Relaxed surfaces of Cu2MgSnS4 (I-42m)

Miller indices refer to the conventional cell with roughly a = 5.5 Å, c = 10.7 Å. A slab's termination, or an adsorbate's site, needn't be the most stable one. Unless it was free, the lattice is the bulk crystal's, which may come from another functional.

A (001) slab (6 Cu, 3 Mg, 12 S and 3 Sn atoms), relaxed in r2SCAN+rVV10 with the first 8 atoms held:
24
Lattice="5.5027 0 0 0 5.5027 0 0 0 29.2383" pbc="T T F"
Cu 2.751 0 12.541
Cu 0 2.751 12.541
S 1.383 1.383 13.765
S 4.12 4.12 13.765
Mg 0 0 15.231
Sn 2.751 2.751 15.231
S 4.12 1.383 16.697
S 1.383 4.12 16.697
Cu 2.751 0 7.517
Cu 0 2.751 7.517
S 1.598 1.598 8.134
S 3.904 3.904 8.134
Sn 0 0 9.685
Mg 2.751 2.751 9.984
S 4.156 1.346 11.319
S 1.346 4.156 11.319
Cu 2.751 0 17.976
Cu 0 2.751 17.976
S 1.352 1.352 19.142
S 4.15 4.15 19.142
Sn 0 0 20.741
Mg 2.751 2.751 20.667
S 4.136 1.367 22.071
S 1.367 4.136 22.071
